Relaxed structures from a DFT study of one W atom on free-standing graphene with a single C vacancy, at 2% biaxial tension

They can include metastable forms and reference structures, such as a clean host or a free molecule. Learned potentials proposed many of the starting structures, and made any amorphous part.

A slab (C71W), relaxed in r2SCAN+rVV10:
72
Lattice="15.0231 0 0 -7.5115 13.0104 0 0 0 14" pbc="T T F"
C 7.51 0.003 6.238
C 7.51 1.448 6.242
C 8.758 2.172 6.249
C 6.26 3.616 6.249
C 8.759 3.616 6.247
C 7.51 4.338 6.245
C 10.009 4.339 6.249
C -2.51 5.792 6.243
C 2.506 5.792 6.246
C 5.007 5.782 6.244
C 7.51 5.78 6.247
C 10.012 5.782 6.241
C -1.256 6.512 6.241
C 1.252 6.512 6.243
C 3.755 6.505 6.241
C 6.258 6.501 6.249
C 8.761 6.501 6.248
C 11.264 6.505 6.237
C -3.752 7.943 6.24
C 3.748 7.943 6.243
C -1.252 7.952 6.234
C 1.249 7.952 6.236
C -2.502 8.67 6.239
C -0.002 8.674 6.234
C 2.498 8.67 6.241
C -0.002 10.118 6.234
C -1.248 10.841 6.239
C 1.244 10.841 6.239
C -1.244 12.287 6.242
C 1.24 12.287 6.241
C 5.028 0.003 6.266
C 9.991 0.003 6.265
C 5.015 1.449 6.273
C 10.004 1.449 6.271
C 3.763 2.175 6.311
C 6.261 2.172 6.251
C 11.256 2.174 6.308
C -1.269 3.649 6.317
C 1.266 3.649 6.319
C 3.761 3.622 6.275
C 11.259 3.622 6.272
C 5.01 4.339 6.252
C -0.002 4.359 6.299
C 2.515 4.356 6.27
C 12.504 4.356 6.267
C -0.002 5.793 6.255
C 6.255 7.942 6.271
C 8.764 7.942 6.27
C 4.996 8.654 6.265
C 7.51 8.664 6.306
C 10.023 8.654 6.263
C -4.988 10.09 6.312
C -2.497 10.115 6.251
C 2.494 10.115 6.252
C 4.984 10.089 6.313
C -3.739 10.832 6.294
C 3.735 10.832 6.294
C -3.721 12.285 6.314
C 3.717 12.285 6.314
C 2.518 1.456 6.421
C 12.501 1.456 6.419
C 7.51 10.101 6.416
C -6.226 10.794 6.448
C 6.222 10.794 6.448
C 4.946 13.005 6.449
C -1.279 2.224 6.452
C 1.275 2.224 6.453
C -4.95 13.005 6.451
C -0.002 1.607 6.693
C -6.122 12.207 6.691
C 6.118 12.207 6.689
W 15.02 0 7.766
